Relaxed surfaces of CdS (C2/m)

Miller indices refer to the conventional cell with roughly a = 50.5 Å, b = 4.2 Å, c = 13.7 Å, beta = 90.3°. A slab's termination, or an adsorbate's site, needn't be the most stable one. Unless it was free, the lattice is the bulk crystal's, which may come from another functional.

A (100) slab (26 Cd and 26 S atoms), relaxed in r2SCAN+rVV10 with the first 33 atoms held:
52
Lattice="4.1741 0 0 0 13.5824 0 0 0 37.6337" pbc="T T F"
Cd 2.087 9.267 11.788
Cd 0 5.412 12.013
Cd 0 12.621 11.994
S 0 1.535 12.25
S 0 8.103 12.275
S 0 12.065 14.528
S 0 5.211 14.602
Cd 0 1.07 14.763
Cd 0 7.737 14.836
Cd 2.087 11.269 15.704
Cd 2.087 4.414 15.755
S 2.087 1.88 15.914
S 2.087 8.713 15.864
S 2.087 12.086 18.118
S 2.087 5.303 18.153
Cd 2.087 1.04 18.316
Cd 2.087 7.841 18.271
Cd 0 11.223 19.234
Cd 0 4.442 19.27
S 0 8.658 19.415
S 0 1.869 19.455
S 0 4.758 21.815
S 0 11.547 21.775
Cd 0 2.193 21.996
Cd 0 8.974 21.96
Cd 2.087 12.376 22.914
Cd 2.087 5.574 22.959
S 2.087 1.329 23.112
S 2.087 8.113 23.077
S 2.087 11.536 25.316
S 2.087 4.703 25.366
Cd 2.087 2.147 25.526
Cd 2.087 9.002 25.475
S 0 11.748 7.159
Cd 0 0.513 8.055
Cd 2.087 11.626 8.431
S 2.087 1.605 8.633
S 2.087 4.929 10.812
Cd 2.087 2.455 11.031
S 2.087 11.588 10.954
Cd 0 5.669 26.397
Cd 0 12.449 26.401
S 0 1.396 26.721
S 0 8.207 26.67
S 0 5.145 28.921
S 0 11.931 28.922
Cd 0 0.92 29.323
Cd 0 7.72 29.276
Cd 2.087 3.895 29.435
Cd 2.087 10.68 29.435
S 2.087 1.696 30.439
S 2.087 8.472 30.412

A (001) slab (26 Cd and 26 S atoms), relaxed in r2SCAN+rVV10 with the first 28 atoms held:
52
Lattice="4.1741 0 0 2.087 25.2408 0 0 0 25.9231" pbc="T T F"
Cd 4.174 15.741 10.417
Cd 4.174 1.4 10.683
Cd 2.087 4.93 10.723
S 2.087 9.654 11.036
S 4.174 20.559 11.006
S 2.087 24.1 11.011
S 2.087 16.895 11.357
S 2.087 2.517 11.545
S 4.174 6.107 11.518
S 4.174 13.445 11.562
Cd 2.087 12.089 11.711
Cd 2.087 19.409 11.818
Cd 4.174 22.962 11.842
Cd 4.174 8.642 12.07
Cd 2.087 16.644 13.854
Cd 2.087 2.323 14.081
Cd 4.174 5.876 14.105
Cd 4.174 13.196 14.212
S 2.087 11.84 14.361
S 2.087 19.179 14.406
S 4.174 22.769 14.378
S 4.174 8.39 14.566
S 4.174 1.186 14.912
S 2.087 4.726 14.917
S 4.174 15.632 14.887
Cd 4.174 20.356 15.2
Cd 2.087 23.886 15.24
Cd 2.087 9.545 15.506
S 4.174 8.669 7.406
S 4.174 22.908 7.453
S 2.087 19.392 7.558
Cd 2.087 16.995 7.858
Cd 2.087 2.461 7.963
S 4.174 15.607 7.966
S 4.174 1.238 8.075
S 2.087 4.978 8.123
Cd 4.174 6.341 8.137
Cd 4.174 20.505 8.28
Cd 2.087 23.617 8.473
Cd 2.087 9.185 8.63
Cd 4.174 16.1 17.293
Cd 4.174 1.669 17.45
Cd 2.087 4.781 17.643
Cd 2.087 18.944 17.786
S 4.174 20.308 17.8
S 2.087 24.048 17.848
S 2.087 9.678 17.957
Cd 4.174 22.824 17.96
Cd 4.174 8.291 18.065
S 4.174 5.894 18.365
S 2.087 2.377 18.47
S 2.087 16.617 18.517

A (110) slab (78 Cd and 78 S atoms), relaxed in r2SCAN+rVV10:
156
Lattice="13.5824 0 0 -0.0417 25.3269 0 0 0 26.4807" pbc="T T F"
S 8.118 2.321 7.032
S 1.352 2.263 7.052
S 11.531 4.889 7.309
S 8.832 8.553 7.437
S 4.698 5.014 7.459
S 1.779 9.019 7.497
Cd 12.631 2.744 7.711
Cd 5.845 2.837 7.714
S 12.077 11.805 7.721
Cd 2.406 4.286 7.941
Cd 9.201 4.387 7.857
Cd 10.808 9.73 7.976
S 8.1 16.742 8.063
Cd 0.843 11.182 8.194
S 1.475 16.518 8.161
S 5.296 19.227 8.303
S 12.229 19.024 8.379
Cd 3.863 8.693 8.512
S 8.732 23.782 8.732
Cd 12.654 16.597 8.808
Cd 7.742 19.096 8.822
S 1.965 23.774 8.767
Cd 5.62 16.824 8.878
Cd 1.116 18.857 8.937
Cd 8.796 0.972 9.031
Cd 1.99 0.947 9.08
S 11.465 1.073 9.205
S 4.663 1.15 9.188
Cd 11.073 23.912 9.473
Cd 4.313 23.984 9.474
Cd 12.112 5.701 9.592
S 1.196 5.574 9.711
Cd 5.611 5.644 9.708
S 8.131 5.509 9.806
Cd 0.905 8.101 9.765
Cd 8.483 8.11 9.776
S 12.002 8.223 9.865
S 5.61 8.239 9.997
S 1.407 12.817 10.011
Cd 12.302 12.76 10.029
Cd 2.385 15.246 10.118
Cd 9.124 15.983 10.098
S 4.866 15.03 10.297
S 11.456 15.135 10.397
Cd 11.446 19.94 10.537
Cd 4.593 20.067 10.528
S 8.89 20.207 10.686
S 2.06 20.186 10.763
Cd 1.211 22.633 10.829
Cd 8.024 22.657 10.818
S 12.254 22.372 10.963
S 5.48 22.454 10.981
S 8.066 1.843 11.341
S 1.291 1.929 11.343
Cd 12.329 1.933 11.428
Cd 5.526 1.974 11.421
S 11.477 4.318 11.635
Cd 2.08 4.326 11.719
S 4.644 4.366 11.68
Cd 8.942 4.193 11.777
S 1.986 9.038 11.902
S 8.652 9.17 11.997
Cd 4.363 8.382 12.123
Cd 11.128 9.034 12.123
S 12.115 11.395 12.143
Cd 1.168 11.451 12.112
S 8.086 16.298 12.325
S 1.459 16.173 12.359
Cd 5.387 16.139 12.491
Cd 12.517 16.078 12.537
S 5.369 18.736 12.543
S 12.221 18.634 12.587
Cd 7.911 18.868 12.605
Cd 1.239 18.711 12.666
S 1.994 23.42 13.109
S 8.815 23.361 13.113
Cd 11.397 23.308 13.167
Cd 4.583 23.373 13.176
Cd 2.143 0.643 13.314
Cd 8.957 0.578 13.305
S 11.546 0.531 13.371
S 4.725 0.59 13.368
Cd 12.302 5.24 13.814
Cd 5.63 5.083 13.876
S 8.172 5.215 13.938
S 1.32 5.317 13.894
Cd 1.023 7.873 13.944
Cd 8.154 7.812 13.99
S 12.082 7.779 14.121
S 5.455 7.653 14.156
S 1.426 12.556 14.338
Cd 12.372 12.5 14.369
Cd 2.413 14.917 14.358
Cd 9.177 15.569 14.357
S 4.889 14.781 14.484
S 11.554 14.914 14.579
Cd 4.599 19.758 14.704
S 2.064 19.633 14.846
S 8.897 19.585 14.801
Cd 11.46 19.625 14.761
Cd 1.212 22.018 15.053
Cd 8.015 21.977 15.059
S 12.25 22.022 15.138
S 5.475 22.109 15.139
S 8.061 1.497 15.5
S 1.287 1.58 15.518
Cd 5.517 1.294 15.663
Cd 12.329 1.319 15.652
S 11.481 3.765 15.718
S 4.651 3.744 15.794
Cd 2.095 4.011 15.944
Cd 8.948 3.884 15.953
S 2.085 8.816 16.084
S 8.675 8.921 16.184
Cd 4.417 7.969 16.383
Cd 11.156 8.705 16.362
S 12.134 11.134 16.47
Cd 1.239 11.191 16.452
S 7.931 15.712 16.484
S 1.538 15.729 16.615
Cd 5.058 15.841 16.704
Cd 12.636 15.85 16.715
S 5.409 18.442 16.675
Cd 7.93 18.307 16.772
S 12.344 18.377 16.769
Cd 1.429 18.25 16.888
Cd 2.468 0.039 17.007
Cd 9.186 25.294 17.007
S 8.878 22.801 17.292
S 2.075 22.878 17.276
Cd 4.745 22.979 17.45
Cd 11.551 23.005 17.401
Cd 12.425 5.094 17.544
Cd 7.921 7.127 17.603
S 4.809 0.169 17.748
S 11.575 0.177 17.714
Cd 5.799 4.855 17.659
Cd 0.886 7.354 17.673
Cd 9.678 15.258 17.968
S 1.311 4.927 18.102
S 8.244 4.724 18.178
S 12.066 7.433 18.319
Cd 12.698 12.769 18.286
S 5.44 7.21 18.417
Cd 2.732 14.221 18.505
Cd 11.135 19.665 18.539
Cd 4.34 19.564 18.624
S 1.464 12.146 18.76
Cd 7.696 21.114 18.767
Cd 0.91 21.207 18.769
S 11.762 14.932 18.983
S 4.708 15.398 19.043
S 8.843 18.937 19.022
S 2.009 19.062 19.172
S 5.423 21.63 19.448
S 12.188 21.688 19.429

A (510) slab (78 Cd and 78 S atoms), relaxed in r2SCAN+rVV10 with the first 59 atoms held:
156
Lattice="13.5824 0 0 -0.0417 27.3128 0 0 0 26.4266" pbc="T T F"
Cd 5.762 3.746 11.047
Cd 12.429 3.813 11.075
S 8.288 3.962 11.137
S 1.434 4.031 11.165
Cd 9.309 15.169 11.253
S 12.164 10.122 11.425
Cd 1.23 10.356 11.522
Cd 12.418 27.045 11.646
Cd 5.616 27.087 11.664
S 1.371 27.228 11.722
S 8.155 27.196 11.709
S 5.396 6.113 12.026
S 11.964 6.136 12.035
Cd 0.878 6.372 12.133
Cd 8.087 6.355 12.126
Cd 11.264 22.847 12.169
Cd 4.484 22.88 12.183
S 8.699 23.014 12.238
S 1.911 23.051 12.254
S 4.786 1.998 12.583
S 11.619 1.952 12.564
Cd 2.23 2.146 12.644
Cd 9.085 2.099 12.625
Cd 11.311 18.787 12.749
Cd 4.455 18.835 12.769
S 8.755 18.935 12.81
S 1.922 18.982 12.83
S 11.588 25.196 13.14
S 4.8 25.233 13.155
Cd 2.235 25.4 13.224
Cd 9.015 25.367 13.211
Cd 5.453 14.579 13.268
Cd 12.663 14.562 13.261
S 1.577 14.798 13.358
S 8.144 14.821 13.368
S 12.128 21.019 13.672
S 5.344 21.051 13.685
Cd 1.081 21.201 13.747
Cd 7.883 21.16 13.73
Cd 12.31 10.578 13.872
S 1.377 10.812 13.969
Cd 4.232 5.765 14.141
S 12.107 16.903 14.229
S 5.253 16.972 14.257
Cd 1.112 17.121 14.318
Cd 7.779 17.188 14.346
Cd 11.022 6.404 14.405
S 1.909 6.512 14.449
S 8.573 6.691 14.523
S 4.968 12.648 14.728
S 11.631 12.828 14.802
Cd 2.518 12.935 14.846
Cd 5.762 2.151 14.905
Cd 12.429 2.218 14.933
S 1.434 2.436 15.022
S 8.288 2.367 14.994
Cd 9.309 13.574 15.11
S 12.164 8.527 15.282
Cd 1.23 8.761 15.379
S 8.323 5.482 7.138
S 1.426 5.593 7.238
S 8.281 1.397 7.631
Cd 5.879 5.335 7.584
S 1.532 1.458 7.668
Cd 12.541 5.454 7.714
S 5.405 7.751 7.997
S 12.07 7.865 8.11
S 8.611 24.624 8.237
Cd 5.968 1.371 8.276
Cd 12.796 1.368 8.285
S 1.792 24.65 8.275
Cd 0.908 7.585 8.646
S 4.714 3.494 8.731
S 11.513 3.47 8.723
Cd 8.918 3.592 8.677
Cd 2.09 3.682 8.703
Cd 7.897 7.387 8.666
S 1.854 20.54 8.776
S 8.639 20.538 8.76
Cd 4.139 24.378 8.835
Cd 10.959 24.378 8.819
S 4.729 26.8 9.324
S 11.52 26.802 9.304
Cd 8.866 26.932 9.273
Cd 2.097 26.968 9.287
S 1.688 16.398 9.404
S 8.34 16.427 9.413
Cd 4.169 20.416 9.418
Cd 10.95 20.401 9.404
S 12.207 22.539 9.828
S 5.418 22.56 9.838
Cd 1.216 22.754 9.803
Cd 8.011 22.761 9.783
S 1.536 12.249 9.872
Cd 12.942 16.135 9.901
Cd 5.975 16.041 10.056
Cd 4.418 7.401 10.161
Cd 12.732 12.244 10.283
Cd 11.111 7.963 10.421
S 5.365 18.516 10.428
S 12.189 18.515 10.397
Cd 1.268 18.72 10.382
Cd 7.958 18.773 10.38
S 2.09 8.112 10.741
S 8.662 8.347 10.733
S 4.897 14.082 10.893
S 11.61 14.35 10.931
Cd 2.407 14.453 10.879
Cd 5.539 25.534 15.614
Cd 12.273 25.485 15.598
S 1.297 25.668 15.567
S 8.133 25.723 15.582
S 5.521 4.593 15.867
S 11.927 4.565 15.919
Cd 2.597 0.472 15.964
Cd 0.805 4.779 15.984
Cd 9.468 0.551 16.109
Cd 8.338 4.791 16.083
Cd 11.376 21.24 16.102
Cd 4.652 21.306 16.128
S 1.984 21.404 16.1
S 8.749 21.42 16.082
S 11.822 0.43 16.597
S 4.925 0.492 16.585
Cd 2.553 23.829 16.563
Cd 9.342 23.845 16.558
Cd 11.448 17.128 16.705
Cd 4.538 17.298 16.702
S 1.956 17.407 16.693
S 8.809 17.351 16.675
Cd 12.759 12.815 17.127
Cd 0.703 19.546 17.096
Cd 7.573 19.503 17.095
S 4.909 23.638 17.122
S 11.697 23.566 17.101
Cd 5.16 13.039 17.196
S 8.051 13.219 17.189
S 1.683 13.02 17.264
Cd 3.773 4.445 17.407
Cd 0.909 15.398 17.64
Cd 7.36 15.652 17.677
S 11.963 19.392 17.692
S 5.254 19.491 17.729
Cd 12.144 8.997 17.761
S 1.34 9.017 17.873
S 12.073 15.144 18.094
S 5.05 15.399 18.237
Cd 10.791 5.255 18.265
Cd 2.919 10.855 18.319
Cd 9.849 12.241 18.327
S 8.72 4.121 18.363
S 1.67 4.471 18.428
Cd 0.804 6.74 18.766
S 11.859 11.214 18.896
S 5.127 11.311 18.915
S 12.028 7.053 19.362

A (310) slab (78 Cd and 78 S atoms), relaxed in r2SCAN+rVV10 with the first 60 atoms held:
156
Lattice="13.5824 0 0 -0.0417 26.0058 0 0 0 26.6146" pbc="T T F"
S 12.107 17.083 11.248
Cd 12.418 25.725 11.241
S 5.253 17.155 11.266
Cd 1.112 17.311 11.305
Cd 7.779 17.382 11.322
Cd 5.616 25.769 11.252
S 1.371 25.917 11.289
S 8.155 25.883 11.28
S 4.786 2.099 11.832
S 11.619 2.05 11.82
Cd 12.31 10.774 11.833
Cd 9.085 2.204 11.858
Cd 2.23 2.254 11.87
S 1.377 11.02 11.894
S 4.968 12.949 12.373
S 11.631 13.137 12.419
Cd 2.518 13.25 12.448
Cd 4.484 21.685 12.39
Cd 11.264 21.651 12.381
S 8.699 21.826 12.424
S 1.911 21.865 12.434
Cd 9.309 13.921 12.614
Cd 4.232 6.055 12.813
Cd 11.022 6.726 12.979
S 1.909 6.839 13.007
S 11.588 24.117 12.993
S 4.8 24.156 13.002
Cd 2.235 24.331 13.046
Cd 9.015 24.297 13.037
S 8.573 7.027 13.054
S 12.164 8.956 13.532
Cd 1.23 9.202 13.593
Cd 11.311 17.722 13.557
Cd 4.455 17.772 13.569
S 1.922 17.926 13.607
S 8.755 17.877 13.595
Cd 5.762 2.594 14.105
Cd 12.429 2.665 14.122
S 5.344 20.099 14.146
S 12.128 20.065 14.138
S 8.288 2.821 14.161
S 1.434 2.893 14.179
Cd 7.883 20.213 14.175
Cd 1.081 20.257 14.186
S 5.396 5.08 14.721
S 11.964 5.104 14.727
Cd 5.453 13.637 14.694
Cd 12.663 13.619 14.689
Cd 8.087 5.334 14.784
Cd 0.878 5.352 14.789
S 1.577 13.867 14.751
S 8.144 13.891 14.757
S 12.107 16.078 15.299
S 5.253 16.15 15.317
Cd 12.418 24.72 15.293
Cd 5.616 24.764 15.303
S 1.371 24.912 15.34
S 8.155 24.878 15.332
Cd 1.112 16.306 15.356
Cd 7.779 16.377 15.373
S 1.456 0.823 7.119
S 8.21 0.81 7.073
S 1.487 11.837 7.644
Cd 5.889 1.164 7.72
S 11.645 3.308 7.705
Cd 12.699 1.101 7.752
S 4.783 3.364 7.771
Cd 9.308 2.724 8.16
Cd 12.708 12.232 8.187
S 11.864 14.535 8.184
S 4.826 14.838 8.182
S 8.617 22.767 8.249
Cd 2.452 2.741 8.265
S 1.878 22.797 8.252
S 8.556 7.52 8.53
Cd 2.736 13.772 8.471
S 1.699 7.787 8.72
Cd 4.252 22.78 8.853
Cd 10.982 22.764 8.854
Cd 2.047 25.211 8.925
Cd 8.778 25.204 8.898
S 11.478 25.235 8.947
S 4.729 25.263 8.944
Cd 10.743 8.076 9.204
Cd 9.763 14.735 9.188
Cd 3.785 7.009 9.403
S 12.161 10.114 9.414
S 1.738 18.808 9.39
S 8.633 18.756 9.412
Cd 1.34 10.157 9.516
Cd 4.091 18.819 9.906
Cd 10.962 18.901 10.023
Cd 7.983 21.141 10.041
Cd 5.742 3.655 10.062
S 8.264 3.816 10.146
Cd 12.337 3.763 10.066
S 5.386 21.007 10.102
S 12.215 21.057 10.103
Cd 1.249 21.182 10.051
S 1.385 3.948 10.184
Cd 5.201 14.594 10.545
S 11.915 6.235 10.649
Cd 12.737 14.62 10.641
S 5.514 6.166 10.737
Cd 8.284 6.431 10.668
Cd 0.802 6.484 10.71
S 1.614 14.839 10.674
S 8.016 14.823 10.735
S 11.522 1.013 15.794
S 4.718 1.071 15.838
Cd 12.19 9.669 15.934
Cd 8.987 1.235 15.992
Cd 2.143 1.294 16.018
S 1.326 9.996 15.96
S 11.448 12.07 16.305
S 4.879 11.865 16.358
S 8.808 20.813 16.448
Cd 11.449 20.693 16.519
S 2.023 20.826 16.465
Cd 4.691 20.751 16.524
Cd 2.422 12.258 16.599
Cd 9.407 23.267 16.639
Cd 2.598 23.282 16.652
Cd 9.136 12.891 16.789
Cd 4.49 5.018 16.997
S 2.101 5.871 17.016
Cd 11.18 5.82 17.134
S 8.669 6.078 17.09
S 11.775 23.149 17.157
S 4.968 23.208 17.177
Cd 0.872 7.997 17.351
S 2.04 16.977 17.632
S 8.841 16.952 17.628
Cd 11.465 16.787 17.687
Cd 4.634 16.891 17.696
Cd 12.471 1.985 17.822
Cd 0.782 19.132 17.762
Cd 7.601 19.121 17.775
Cd 5.867 1.815 17.877
S 12.075 8.097 17.863
Cd 7.953 4.09 18.224
S 1.366 1.741 18.328
Cd 12.645 12.904 18.292
Cd 5.635 13.13 18.258
S 8.311 1.63 18.353
Cd 0.878 4.189 18.35
S 12.042 19.138 18.38
S 5.285 19.217 18.405
S 12.038 4.181 18.878
S 1.477 12.717 18.878
Cd 1.007 15.158 18.913
S 5.435 4.023 18.967
S 8.129 12.85 18.973
Cd 7.674 15.301 19.033
S 12.121 15.087 19.392
S 5.228 15.242 19.49
